Relaxed structures from a DFT study of Co(CO) adsorbed on Co/Si-terminated CoSi(100)

They can include metastable forms and reference structures, such as a clean host or a free molecule. Learned potentials proposed many of the starting structures, and made any amorphous part.

A slab (CCo49OSi48), relaxed in rev-vdW-DF2 with the first 48 atoms held:
99
Lattice="12.4992 0 0 -3.1248 9.3744 0 0 0 25" pbc="T T F"
Co 0 2.219 6
Co 6.25 2.219 6
Co 3.125 5.344 6
Co 9.374 5.344 6
Co 0 8.469 6
Co 6.25 8.469 6
Si 0.983 0 6.055
Si 7.232 0 6.055
Si 4.107 3.125 6.055
Si 10.357 3.125 6.055
Si 0.983 6.25 6.055
Si 7.232 6.25 6.055
Si 4.687 0.58 6.874
Si 10.937 0.58 6.874
Co 2.468 1.562 6.929
Co 8.718 1.562 6.929
Si 1.562 3.704 6.874
Si 7.812 3.704 6.874
Co -0.657 4.687 6.929
Co 5.593 4.687 6.929
Si -1.562 6.829 6.874
Si 4.687 6.829 6.874
Co 2.468 7.812 6.929
Co 8.718 7.812 6.929
Co 4.687 2.468 8.21
Co 10.937 2.468 8.21
Co 1.562 5.593 8.21
Co 7.812 5.593 8.21
Co -1.562 8.718 8.21
Co 4.687 8.718 8.21
Si 0.58 1.562 8.264
Si 6.829 1.562 8.264
Si 3.704 4.687 8.264
Si 9.954 4.687 8.264
Si 0.58 7.812 8.264
Si 6.829 7.812 8.264
Co 5.344 0 9.139
Co 11.594 0 9.139
Si 3.125 0.983 9.084
Si 9.374 0.983 9.084
Co 2.219 3.125 9.139
Co 8.469 3.125 9.139
Si 0 4.107 9.084
Si 6.25 4.107 9.084
Co -0.906 6.25 9.139
Co 5.344 6.25 9.139
Si 3.125 7.232 9.084
Si 9.374 7.232 9.084
Co 0.006 2.211 10.431
Co 6.256 2.22 10.424
Co 3.133 5.34 10.422
Co 9.397 5.339 10.415
Co 0.017 8.465 10.428
Co 6.272 8.469 10.425
Si 0.986 0.001 10.49
Si 7.236 0.013 10.482
Si 4.103 3.125 10.5
Si 10.358 3.118 10.493
Si 0.987 6.247 10.502
Si 7.242 6.234 10.467
Si 4.695 0.574 11.305
Co 2.478 1.533 11.316
Co 8.73 1.55 11.327
Si 1.567 3.692 11.306
Si 7.808 3.697 11.296
Co -0.636 4.657 11.309
Co 5.6 4.671 11.312
Si -1.546 6.819 11.302
Si 4.682 6.809 11.302
Co 2.487 7.79 11.323
Co 8.753 7.79 11.299
Si 10.932 0.563 11.352
Co 4.733 2.496 12.62
Co 10.969 2.492 12.618
Co 1.624 5.609 12.624
Co 7.864 5.609 12.583
Co -1.515 8.739 12.615
Co 4.719 8.711 12.581
Si 6.896 7.731 12.682
Si 0.576 1.515 12.845
Si 6.862 1.564 12.843
Si 9.991 4.682 12.838
Si 0.619 7.8 12.85
Si 3.75 4.677 12.879
Co 2.203 3.062 13.403
Co 8.434 3.14 13.411
Co -0.895 6.198 13.4
Co 5.346 6.241 13.438
Co 2.22 9.332 13.41
Si 3.225 0.944 13.469
Si 0.095 4.062 13.471
Si 6.324 4.11 13.493
Si 3.231 7.216 13.511
Si 9.496 7.179 13.477
Co 8.434 9.283 13.503
Si 9.415 1.094 13.587
Co 6.127 8.512 14.586
C 7.2 8.395 15.96
O 7.95 8.329 16.842

A slab (CCo49OSi48, net moment 0.9 μB), relaxed in rev-vdW-DF2 with the first 48 atoms held:
99
Lattice="12.4992 0 0 -3.1248 9.3744 0 0 0 25" pbc="T T F"
Co 0 2.219 6
Co 6.25 2.219 6
Co 3.125 5.344 6
Co 9.374 5.344 6
Co 0 8.469 6
Co 6.25 8.469 6
Si 0.983 0 6.055
Si 7.232 0 6.055
Si 4.107 3.125 6.055
Si 10.357 3.125 6.055
Si 0.983 6.25 6.055
Si 7.232 6.25 6.055
Si 4.687 0.58 6.874
Si 10.937 0.58 6.874
Co 2.468 1.562 6.929
Co 8.718 1.562 6.929
Si 1.562 3.704 6.874
Si 7.812 3.704 6.874
Co -0.657 4.687 6.929
Co 5.593 4.687 6.929
Si -1.562 6.829 6.874
Si 4.687 6.829 6.874
Co 2.468 7.812 6.929
Co 8.718 7.812 6.929
Co 4.687 2.468 8.21
Co 10.937 2.468 8.21
Co 1.562 5.593 8.21
Co 7.812 5.593 8.21
Co -1.562 8.718 8.21
Co 4.687 8.718 8.21
Si 0.58 1.562 8.264
Si 6.829 1.562 8.264
Si 3.704 4.687 8.264
Si 9.954 4.687 8.264
Si 0.58 7.812 8.264
Si 6.829 7.812 8.264
Co 5.344 0 9.139
Co 11.594 0 9.139
Si 3.125 0.983 9.084
Si 9.374 0.983 9.084
Co 2.219 3.125 9.139
Co 8.469 3.125 9.139
Si 0 4.107 9.084
Si 6.25 4.107 9.084
Co -0.906 6.25 9.139
Co 5.344 6.25 9.139
Si 3.125 7.232 9.084
Si 9.374 7.232 9.084
Co 0.01 2.211 10.425
Co 6.255 2.221 10.427
Co 3.134 5.341 10.423
Co 9.395 5.346 10.421
Co 0.014 8.467 10.427
Co 6.262 8.461 10.428
Si 0.985 0.009 10.492
Si 7.23 0.007 10.491
Si 4.103 3.128 10.498
Si 10.361 3.116 10.491
Si 0.988 6.248 10.499
Si 7.244 6.232 10.468
Si 4.688 0.574 11.306
Si 10.942 0.564 11.332
Co 2.477 1.536 11.318
Co 8.725 1.55 11.314
Si 1.566 3.688 11.307
Si 7.805 3.702 11.296
Co -0.634 4.649 11.307
Co 5.6 4.678 11.313
Si -1.534 6.813 11.297
Si 4.677 6.818 11.302
Co 2.486 7.79 11.319
Co 8.749 7.801 11.322
Co 4.724 2.5 12.616
Co 10.966 2.452 12.611
Co 1.618 5.608 12.619
Co 7.868 5.608 12.594
Co -1.518 8.726 12.605
Co 4.713 8.73 12.607
Si 6.873 7.722 12.659
Si 6.841 1.576 12.839
Si 10.003 4.656 12.838
Si 0.592 1.502 12.91
Si 3.744 4.683 12.868
Si 0.616 7.798 12.856
Co 2.203 3.069 13.407
Co 8.424 3.144 13.416
Co -0.883 6.179 13.395
Co 5.332 6.25 13.442
Co 2.205 9.336 13.413
Si 3.214 0.95 13.475
Si 9.354 1.093 13.532
Si 0.096 4.045 13.468
Si 6.316 4.114 13.493
Si 9.526 7.128 13.468
Si 3.211 7.214 13.502
Co 8.522 9.189 13.58
Co 6.316 8.556 14.603
C 8.126 9.032 15.309
O 8.053 8.934 16.486

A slab (CCo49OSi48), relaxed in rev-vdW-DF2 with the first 48 atoms held:
99
Lattice="12.4992 0 0 -3.1248 9.3744 0 0 0 25" pbc="T T F"
Co 0 2.219 6
Co 6.25 2.219 6
Co 3.125 5.344 6
Co 9.374 5.344 6
Co 0 8.469 6
Co 6.25 8.469 6
Si 0.983 0 6.055
Si 7.232 0 6.055
Si 4.107 3.125 6.055
Si 10.357 3.125 6.055
Si 0.983 6.25 6.055
Si 7.232 6.25 6.055
Si 4.687 0.58 6.874
Si 10.937 0.58 6.874
Co 2.468 1.562 6.929
Co 8.718 1.562 6.929
Si 1.562 3.704 6.874
Si 7.812 3.704 6.874
Co -0.657 4.687 6.929
Co 5.593 4.687 6.929
Si -1.562 6.829 6.874
Si 4.687 6.829 6.874
Co 2.468 7.812 6.929
Co 8.718 7.812 6.929
Co 4.687 2.468 8.21
Co 10.937 2.468 8.21
Co 1.562 5.593 8.21
Co 7.812 5.593 8.21
Co -1.562 8.718 8.21
Co 4.687 8.718 8.21
Si 0.58 1.562 8.264
Si 6.829 1.562 8.264
Si 3.704 4.687 8.264
Si 9.954 4.687 8.264
Si 0.58 7.812 8.264
Si 6.829 7.812 8.264
Co 5.344 0 9.139
Co 11.594 0 9.139
Si 3.125 0.983 9.084
Si 9.374 0.983 9.084
Co 2.219 3.125 9.139
Co 8.469 3.125 9.139
Si 0 4.107 9.084
Si 6.25 4.107 9.084
Co -0.906 6.25 9.139
Co 5.344 6.25 9.139
Si 3.125 7.232 9.084
Si 9.374 7.232 9.084
Co 0.008 2.215 10.422
Co 6.272 2.215 10.415
Co 3.147 5.344 10.425
Co 9.392 5.34 10.428
Co 0.006 8.47 10.424
Co 6.256 8.46 10.431
Si 0.979 0 10.5
Si 4.117 3.109 10.467
Si 10.362 3.122 10.502
Si 0.986 6.262 10.482
Si 7.236 6.25 10.489
Si 4.108 9.367 10.493
Si 4.684 0.573 11.296
Si 10.941 0.567 11.306
Co 2.476 1.546 11.312
Co 8.738 1.532 11.309
Si 1.557 3.684 11.302
Si 7.829 3.695 11.301
Co -0.637 4.665 11.323
Co 5.628 4.665 11.299
Si -1.554 6.824 11.305
Co 2.481 7.8 11.327
Co 8.728 7.783 11.316
Si 4.683 6.813 11.352
Co 4.739 2.484 12.583
Co 10.999 2.485 12.624
Co 1.595 5.586 12.582
Co 7.859 5.614 12.615
Co -1.517 8.745 12.62
Co 4.719 8.741 12.618
Si 3.771 4.606 12.682
Si 6.866 1.557 12.838
Si 9.993 4.675 12.85
Si 0.612 7.814 12.843
Si 6.825 7.764 12.846
Si 0.625 1.552 12.879
Co 5.309 0.016 13.411
Co 2.221 3.116 13.437
Co 8.479 3.073 13.4
Co -0.905 6.207 13.41
Co 8.452 9.312 13.403
Si 9.469 0.937 13.471
Si 3.199 0.985 13.493
Si 0.106 4.091 13.511
Si 6.371 4.054 13.477
Co 5.31 6.158 13.503
Si 9.474 7.194 13.469
Si 3.164 7.344 13.587
Co 3.005 5.389 14.587
C 4.083 5.284 15.958
O 4.837 5.228 16.838

A slab (CCo49OSi48, net moment 1.2 μB), relaxed in rev-vdW-DF2 with the first 48 atoms held:
99
Lattice="12.4992 0 0 -3.1248 9.3744 0 0 0 25" pbc="T T F"
Co 0 2.219 6
Co 6.25 2.219 6
Co 3.125 5.344 6
Co 9.374 5.344 6
Co 0 8.469 6
Co 6.25 8.469 6
Si 0.983 0 6.055
Si 7.232 0 6.055
Si 4.107 3.125 6.055
Si 10.357 3.125 6.055
Si 0.983 6.25 6.055
Si 7.232 6.25 6.055
Si 4.687 0.58 6.874
Si 10.937 0.58 6.874
Co 2.468 1.562 6.929
Co 8.718 1.562 6.929
Si 1.562 3.704 6.874
Si 7.812 3.704 6.874
Co -0.657 4.687 6.929
Co 5.593 4.687 6.929
Si -1.562 6.829 6.874
Si 4.687 6.829 6.874
Co 2.468 7.812 6.929
Co 8.718 7.812 6.929
Co 4.687 2.468 8.21
Co 10.937 2.468 8.21
Co 1.562 5.593 8.21
Co 7.812 5.593 8.21
Co -1.562 8.718 8.21
Co 4.687 8.718 8.21
Si 0.58 1.562 8.264
Si 6.829 1.562 8.264
Si 3.704 4.687 8.264
Si 9.954 4.687 8.264
Si 0.58 7.812 8.264
Si 6.829 7.812 8.264
Co 5.344 0 9.139
Co 11.594 0 9.139
Si 3.125 0.983 9.084
Si 9.374 0.983 9.084
Co 2.219 3.125 9.139
Co 8.469 3.125 9.139
Si 0 4.107 9.084
Si 6.25 4.107 9.084
Co -0.906 6.25 9.139
Co 5.344 6.25 9.139
Si 3.125 7.232 9.084
Si 9.374 7.232 9.084
Co 0.014 2.212 10.425
Co 6.262 2.232 10.431
Co 3.13 5.339 10.419
Co 9.398 5.342 10.42
Co 0.012 8.461 10.426
Co 6.258 8.469 10.414
Si 7.227 0.014 10.473
Si 4.106 3.133 10.508
Si 10.363 3.123 10.492
Si 0.981 6.242 10.499
Si 7.242 6.242 10.487
Si -2.141 9.365 10.5
Si 4.69 0.572 11.304
Si 10.956 0.579 11.306
Co 2.481 1.528 11.316
Co 8.733 1.546 11.302
Si 1.577 3.688 11.306
Si 7.823 3.694 11.304
Co -0.627 4.654 11.311
Co 5.589 4.697 11.349
Si -1.557 6.812 11.315
Si 4.675 6.814 11.306
Co 2.478 7.785 11.307
Co 8.752 7.788 11.317
Co 4.734 2.487 12.624
Co 10.976 2.479 12.613
Co 1.631 5.607 12.623
Co 7.901 5.589 12.588
Si 6.799 7.861 12.646
Co -1.521 8.723 12.626
Co 4.697 8.746 12.568
Si 6.863 1.545 12.848
Si 10.004 4.665 12.84
Si 0.61 7.791 12.842
Si 0.592 1.513 12.86
Si 3.755 4.673 12.915
Co 2.21 3.057 13.404
Co 8.459 3.079 13.422
Co -0.885 6.183 13.411
Co 2.218 9.314 13.413
Si 3.22 0.931 13.472
Si 9.432 0.964 13.495
Si 0.105 4.052 13.465
Si 6.357 4.06 13.472
Si 3.217 7.199 13.467
Co 8.4 9.306 13.477
Co 5.384 6.204 13.566
Si 9.527 7.177 13.586
Co 7.49 7.117 14.568
C 5.74 6.402 15.327
O 5.596 6.384 16.495

A slab (CCo49OSi48, net moment 1.8 μB), relaxed in rev-vdW-DF2 with the first 48 atoms held:
99
Lattice="12.4992 0 0 -3.1248 9.3744 0 0 0 25" pbc="T T F"
Co 0 2.219 6
Co 6.25 2.219 6
Co 3.125 5.344 6
Co 9.374 5.344 6
Co 0 8.469 6
Co 6.25 8.469 6
Si 0.983 0 6.055
Si 7.232 0 6.055
Si 4.107 3.125 6.055
Si 10.357 3.125 6.055
Si 0.983 6.25 6.055
Si 7.232 6.25 6.055
Si 4.687 0.58 6.874
Si 10.937 0.58 6.874
Co 2.468 1.562 6.929
Co 8.718 1.562 6.929
Si 1.562 3.704 6.874
Si 7.812 3.704 6.874
Co -0.657 4.687 6.929
Co 5.593 4.687 6.929
Si -1.562 6.829 6.874
Si 4.687 6.829 6.874
Co 2.468 7.812 6.929
Co 8.718 7.812 6.929
Co 4.687 2.468 8.21
Co 10.937 2.468 8.21
Co 1.562 5.593 8.21
Co 7.812 5.593 8.21
Co -1.562 8.718 8.21
Co 4.687 8.718 8.21
Si 0.58 1.562 8.264
Si 6.829 1.562 8.264
Si 3.704 4.687 8.264
Si 9.954 4.687 8.264
Si 0.58 7.812 8.264
Si 6.829 7.812 8.264
Co 5.344 0 9.139
Co 11.594 0 9.139
Si 3.125 0.983 9.084
Si 9.374 0.983 9.084
Co 2.219 3.125 9.139
Co 8.469 3.125 9.139
Si 0 4.107 9.084
Si 6.25 4.107 9.084
Co -0.906 6.25 9.139
Co 5.344 6.25 9.139
Si 3.125 7.232 9.084
Si 9.374 7.232 9.084
Co 0.011 2.216 10.42
Co 6.261 2.215 10.427
Co 3.132 5.338 10.429
Co 9.385 5.357 10.434
Co 0.026 8.457 10.413
Co 6.255 8.462 10.42
Si 4.109 3.128 10.49
Si 10.356 3.143 10.489
Si 0.985 6.242 10.497
Si 7.231 6.26 10.511
Si -2.127 9.352 10.456
Si 4.107 9.367 10.497
Si 4.7 0.565 11.306
Si 10.922 0.574 11.284
Co 2.514 1.533 11.287
Co 8.721 1.543 11.3
Si 1.56 3.693 11.332
Si 7.812 3.704 11.305
Co -0.64 4.662 11.341
Co 5.603 4.661 11.313
Si -1.555 6.811 11.3
Si 4.694 6.816 11.308
Co 2.494 7.785 11.313
Co 8.704 7.837 11.363
Si 0.633 1.468 12.602
Co 10.939 2.438 12.59
Co 4.72 2.485 12.61
Co 1.599 5.612 12.62
Co 7.858 5.617 12.632
Co -1.504 8.715 12.566
Co 4.75 8.735 12.63
Si 6.846 1.553 12.838
Si 0.617 7.801 12.844
Si 3.711 4.646 12.862
Si 9.988 4.67 12.86
Si 6.877 7.792 12.922
Co 8.45 3.076 13.416
Co -0.934 6.245 13.42
Co 5.326 6.191 13.407
Co 2.217 9.322 13.411
Si 3.222 0.933 13.49
Si 9.415 0.954 13.454
Co 2.179 3.029 13.471
Si 6.334 4.067 13.471
Si 3.217 7.185 13.474
Si 9.462 7.204 13.495
Si 0.065 4.194 13.605
Co 8.516 9.334 13.581
Co 0.047 2.173 14.556
C 11.763 0.319 15.316
O 11.733 0.36 16.491
